Relaxed structures: Amm2 KNbO3(010) on P21/c SrNb2O6(010)

4 cells of KNbO3(010) on 1 of SrNb2O6(010), with [100] along [100]; the film is strained by −2.9% and −3.7% in the plane and +2.9% along its normal. The learned potential PET-MAD placed the film on the substrate, for up to three pairs of terminations. DFT then relaxed up to 6 Å on each side of the interface, with the rest of the substrate held and the rest of the film rigid, and the same atoms of each slab alone.

The interface (28 K, 56 Nb, 168 O and 14 Sr atoms), relaxed in r2SCAN+rVV10:
266
Lattice="7.6884 0 0 0.068 11.0025 0 0 0 53.76" pbc="T T F"
O 0.099 0.201 7.037
O 3.734 0.201 7.042
O 5.832 9.204 7.383
O 0.255 3.302 7.484
O 3.609 3.3 7.472
O 1.987 9.255 7.925
Nb 4.014 9.541 8.034
Nb 7.737 9.536 8.039
Nb 0.029 1.71 8.254
Nb 3.827 1.713 8.252
Sr 5.801 6.055 8.261
O 5.772 1.583 8.363
Sr 1.95 4.874 8.502
O 1.931 1.407 8.844
O 4.091 7.686 8.832
O 7.527 7.682 8.827
O 4.181 10.475 9.561
O 7.539 10.477 9.559
O 4.127 5.146 9.72
O 7.457 5.14 9.728
O 1.95 6.826 10.218
O 4.099 2.285 10.25
O 7.466 2.269 10.259
O 1.949 3.935 10.84
Nb 3.752 7.103 10.752
Nb 7.729 7.112 10.773
Sr 2.001 10.733 10.816
O 5.804 7.087 10.937
Sr 5.778 0.515 11.14
Nb 0.078 3.896 11.146
Nb 4.008 3.913 11.173
O 0.438 8.676 11.737
O 5.802 4.04 11.765
O 3.497 8.668 11.754
O 0.259 5.815 12.186
O 3.66 5.803 12.186
O 3.586 0.286 12.548
O 0.265 0.287 12.554
O 0.396 3.179 13.021
O 3.467 3.17 12.992
O 5.842 9.581 12.98
O 5.764 1.617 13.591
Sr 5.804 5.926 13.578
Nb 0.148 9.415 13.623
Nb 4.077 9.429 13.583
Nb 7.609 1.587 13.929
Nb 3.679 1.573 13.969
Sr 1.952 5.076 13.974
O 1.992 9.386 13.961
O 7.36 7.824 14.531
O 1.915 1.422 14.571
O 4.289 7.832 14.56
O 4.171 10.717 15.003
O 7.491 10.716 14.998
O 4.137 5.216 15.341
O 7.457 5.214 15.347
O 4.255 2.331 15.785
O 7.326 2.322 15.814
O 1.949 6.923 15.774
O 1.958 3.885 16.384
Nb 3.713 7.074 16.376
Nb 7.643 7.088 16.416
Sr 1.986 10.578 16.371
Nb 0.114 3.914 16.722
Sr 5.77 0.425 16.767
Nb 4.043 3.928 16.762
O 5.798 7.118 16.754
O 0.43 8.68 17.324
O 5.808 4.079 17.364
O 3.501 8.671 17.353
O 0.299 5.788 17.791
O 3.62 5.787 17.796
O 0.265 0.287 18.14
O 3.586 0.286 18.135
O 0.396 3.179 18.607
O 3.467 3.17 18.578
O 5.842 9.581 18.567
O 5.764 1.617 19.177
Sr 5.804 5.926 19.164
Nb 0.148 9.415 19.209
Nb 4.077 9.429 19.169
Nb 7.609 1.587 19.515
O 1.992 9.386 19.547
Nb 3.679 1.573 19.555
Sr 1.952 5.076 19.56
O 4.289 7.832 20.146
O 7.36 7.824 20.117
O 1.915 1.422 20.158
O 4.171 10.717 20.59
O 7.491 10.716 20.584
O 4.131 5.25 20.902
O 7.45 5.251 20.901
O 4.282 2.313 21.369
O 7.304 2.3 21.403
O 1.948 6.976 21.372
O 1.95 3.913 21.87
Nb 3.729 7.066 21.95
Nb 7.64 7.084 21.991
Sr 1.979 10.537 22.043
Nb 0.12 3.914 22.242
Nb 4.081 3.929 22.31
O 5.799 7.138 22.338
Sr 5.761 0.274 22.389
O 5.818 4.143 22.912
O 0.397 8.597 23.054
O 3.543 8.581 23.069
O 0.293 5.789 23.358
O 3.645 5.788 23.369
O 0.146 0.129 23.792
O 3.687 0.11 23.775
O 3.422 3.227 24.046
O 0.405 3.233 24.089
O 5.828 9.356 24.452
O 5.746 1.668 24.614
Sr 5.813 6.032 24.788
Nb 0.11 9.313 24.924
Nb 3.961 9.31 24.912
Nb 3.696 1.622 25
Nb 7.614 1.651 24.987
Sr 1.963 5.139 25.02
O 1.987 9.34 25.117
O 1.895 1.423 25.311
O 4.11 7.884 26.108
O 7.537 7.887 26.107
O 4.064 5.137 26.417
O 7.563 5.136 26.423
O 4.066 10.705 26.388
O 7.586 10.712 26.393
O 3.97 2.309 26.772
O 7.565 2.312 26.776
O 1.97 6.514 27.54
Nb 3.897 6.267 27.842
Nb 7.724 6.27 27.844
K 2.005 9.12 27.804
K 1.943 3.523 27.919
K 5.788 3.624 27.921
K 5.841 9.136 27.893
Nb 0.037 0.795 28.042
O 1.938 0.845 28.027
Nb 3.908 0.805 28.048
O 5.813 6.59 27.962
O 5.784 0.859 28.248
O 3.809 5.049 29.263
O 0.108 5.052 29.267
O 0.159 7.809 29.349
O 3.802 7.804 29.352
O 0.115 10.486 29.42
O 3.864 10.485 29.42
O 0.073 2.253 29.478
O 3.812 2.252 29.481
O 5.794 3.774 30.75
K 1.97 6.359 30.831
K 5.813 6.367 30.786
Nb 0.076 8.986 30.815
Nb 3.895 8.987 30.812
O 5.83 9.172 30.816
K 1.938 0.824 30.895
K 5.783 0.819 30.905
Nb 0.03 3.537 30.858
Nb 3.868 3.539 30.861
O 1.95 3.771 30.85
O 1.985 9.213 30.965
O 3.88 2.323 32.272
O 7.695 2.322 32.27
O 3.897 5.038 32.311
O 7.712 5.038 32.312
O 3.913 7.767 32.267
O 7.728 7.766 32.266
O 3.938 10.543 32.338
O 7.741 10.542 32.338
O 1.934 1.025 33.749
O 5.779 1.025 33.749
O 1.968 6.527 33.749
O 5.812 6.527 33.749
Nb 0.012 0.757 33.751
Nb 3.856 0.757 33.751
K 1.952 3.62 33.751
K 5.796 3.62 33.751
Nb 0.046 6.258 33.751
Nb 3.89 6.258 33.751
K 1.986 9.122 33.751
K 5.83 9.122 33.751
O 0.022 2.327 35.234
O 3.867 2.327 35.234
O 0.038 5.081 35.194
O 3.883 5.081 35.194
O 0.056 7.828 35.234
O 3.901 7.828 35.234
O 0.072 10.582 35.194
O 3.917 10.582 35.194
K 1.935 0.87 36.674
K 5.779 0.87 36.674
Nb 0.029 3.508 36.675
Nb 3.873 3.508 36.675
O 1.951 3.776 36.673
O 5.795 3.776 36.673
K 1.969 6.371 36.674
K 5.813 6.371 36.674
Nb 0.063 9.009 36.675
Nb 3.907 9.009 36.675
O 1.985 9.277 36.673
O 5.83 9.277 36.673
O 0.021 2.33 38.118
O 3.866 2.33 38.118
O 0.056 7.832 38.118
O 3.9 7.832 38.118
O 0.039 5.077 38.158
O 3.884 5.077 38.158
O 0.073 10.578 38.158
O 3.918 10.578 38.158
Nb 0.012 0.757 39.598
Nb 3.856 0.757 39.598
O 1.934 1.025 39.596
O 5.779 1.025 39.596
K 1.952 3.62 39.598
K 5.796 3.62 39.598
Nb 0.046 6.258 39.598
Nb 3.89 6.258 39.598
O 1.968 6.527 39.596
O 5.812 6.527 39.596
K 1.986 9.122 39.598
K 5.83 9.122 39.598
O 0.038 5.081 41.042
O 3.883 5.081 41.042
O 0.072 10.582 41.042
O 3.917 10.582 41.042
O 0.022 2.327 41.081
O 3.867 2.327 41.081
O 0.056 7.828 41.081
O 3.901 7.828 41.081
K 1.935 0.889 42.483
K 5.779 0.889 42.483
Nb 0.03 3.518 42.522
Nb 3.874 3.518 42.522
O 1.951 3.778 42.493
O 5.796 3.778 42.493
K 1.969 6.39 42.483
K 5.813 6.39 42.483
Nb 0.064 9.02 42.522
Nb 3.908 9.02 42.522
O 1.985 9.279 42.493
O 5.83 9.279 42.493
O 0.039 5.112 43.926
O 3.883 5.112 43.926
O 0.073 10.613 43.926
O 3.917 10.613 43.926
O 0.022 2.416 44.02
O 3.867 2.416 44.02
O 0.057 7.918 44.02
O 3.901 7.918 44.02
Nb 0.01 0.714 45.381
Nb 3.854 0.714 45.381
Nb 0.044 6.215 45.381
Nb 3.889 6.215 45.381
O 1.933 1.164 45.541
O 5.777 1.164 45.541
O 1.967 6.665 45.541
O 5.811 6.665 45.541
K 1.958 3.658 45.694
K 5.802 3.658 45.694
K 1.992 9.159 45.694
K 5.836 9.159 45.694
O 0.042 5.061 46.722
O 3.886 5.061 46.722
O 0.076 10.562 46.722
O 3.921 10.562 46.722

The strained slab of Amm2 KNbO3(010) alone (28 K, 28 Nb and 84 O atoms), relaxed in r2SCAN+rVV10:
140
Lattice="7.6884 0 0 0.068 11.0025 0 0 0 34.56" pbc="T T F"
K 1.945 2.81 6.834
K 5.79 2.817 6.84
O 0.017 0.877 7.25
O 3.858 0.879 7.25
O 0.04 4.533 7.691
O 3.882 4.534 7.69
O 1.967 6.452 8.592
O 5.811 6.451 8.592
K 1.986 9.084 8.787
K 5.83 9.085 8.791
Nb 0.042 5.864 8.871
Nb 3.886 5.864 8.871
Nb 0.009 0.99 9.053
Nb 3.852 0.991 9.053
O 5.778 1.345 9.101
O 1.934 1.354 9.105
O 0.072 10.41 10.035
O 3.911 10.41 10.033
O 0.055 7.742 10.302
O 3.899 7.741 10.302
O 0.016 2.318 10.547
O 3.865 2.317 10.547
O 0.036 5.03 10.462
O 3.88 5.03 10.462
Nb 0.059 8.96 11.715
Nb 3.903 8.96 11.715
O 1.983 9.279 11.697
O 5.827 9.28 11.694
K 1.967 6.35 11.819
K 5.811 6.351 11.818
K 1.934 0.86 11.888
K 5.778 0.86 11.888
Nb 0.025 3.523 11.933
Nb 3.869 3.523 11.934
O 1.949 3.773 11.986
O 5.793 3.775 11.989
O 0.052 7.798 13.172
O 3.898 7.798 13.172
O 0.037 5.072 13.346
O 3.879 5.072 13.346
O 0.071 10.559 13.295
O 3.916 10.559 13.295
O 0.02 2.312 13.352
O 3.864 2.313 13.352
Nb 0.01 0.759 14.758
Nb 3.854 0.759 14.758
O 1.932 1.027 14.756
O 5.776 1.027 14.756
K 1.95 3.622 14.758
K 5.794 3.622 14.758
Nb 0.044 6.26 14.758
Nb 3.888 6.26 14.758
O 1.966 6.528 14.756
O 5.81 6.528 14.756
K 1.984 9.124 14.758
K 5.828 9.124 14.758
O 0.02 2.328 16.241
O 3.864 2.328 16.241
O 0.036 5.083 16.201
O 3.881 5.083 16.201
O 0.054 7.83 16.241
O 3.898 7.83 16.241
O 0.07 10.584 16.201
O 3.915 10.584 16.201
K 1.933 0.872 17.681
K 5.777 0.872 17.681
Nb 0.027 3.51 17.682
Nb 3.871 3.51 17.682
O 1.949 3.778 17.68
O 5.793 3.778 17.68
K 1.967 6.373 17.681
K 5.811 6.373 17.681
Nb 0.061 9.011 17.682
Nb 3.905 9.011 17.682
O 1.983 9.279 17.68
O 5.827 9.279 17.68
O 0.019 2.332 19.125
O 3.864 2.332 19.125
O 0.053 7.834 19.125
O 3.898 7.834 19.125
O 0.037 5.079 19.165
O 3.881 5.079 19.165
O 0.071 10.58 19.165
O 3.915 10.58 19.165
Nb 0.01 0.759 20.605
Nb 3.854 0.759 20.605
O 1.932 1.027 20.603
O 5.776 1.027 20.603
K 1.95 3.622 20.605
K 5.794 3.622 20.605
Nb 0.044 6.26 20.605
Nb 3.888 6.26 20.605
O 1.966 6.528 20.603
O 5.81 6.528 20.603
K 1.984 9.124 20.605
K 5.828 9.124 20.605
O 0.036 5.083 22.048
O 3.881 5.083 22.048
O 0.07 10.584 22.048
O 3.915 10.584 22.048
O 0.02 2.328 22.088
O 3.864 2.328 22.088
O 0.054 7.83 22.088
O 3.898 7.83 22.088
K 1.933 0.891 23.49
K 5.777 0.891 23.49
Nb 0.028 3.52 23.529
Nb 3.872 3.52 23.529
O 1.949 3.779 23.5
O 5.793 3.779 23.5
K 1.967 6.392 23.49
K 5.811 6.392 23.49
Nb 0.062 9.021 23.529
Nb 3.906 9.021 23.529
O 1.983 9.28 23.5
O 5.827 9.28 23.5
O 0.037 5.114 24.933
O 3.881 5.114 24.933
O 0.071 10.615 24.933
O 3.915 10.615 24.933
O 0.02 2.418 25.027
O 3.865 2.418 25.027
O 0.054 7.919 25.027
O 3.898 7.919 25.027
Nb 0.008 0.716 26.388
Nb 3.852 0.716 26.388
Nb 0.042 6.217 26.388
Nb 3.886 6.217 26.388
O 1.931 1.166 26.548
O 5.775 1.166 26.548
O 1.965 6.667 26.548
O 5.809 6.667 26.548
K 1.956 3.659 26.701
K 5.8 3.659 26.701
K 1.99 9.161 26.701
K 5.834 9.161 26.701
O 0.04 5.062 27.729
O 3.884 5.062 27.729
O 0.074 10.564 27.729
O 3.918 10.564 27.729
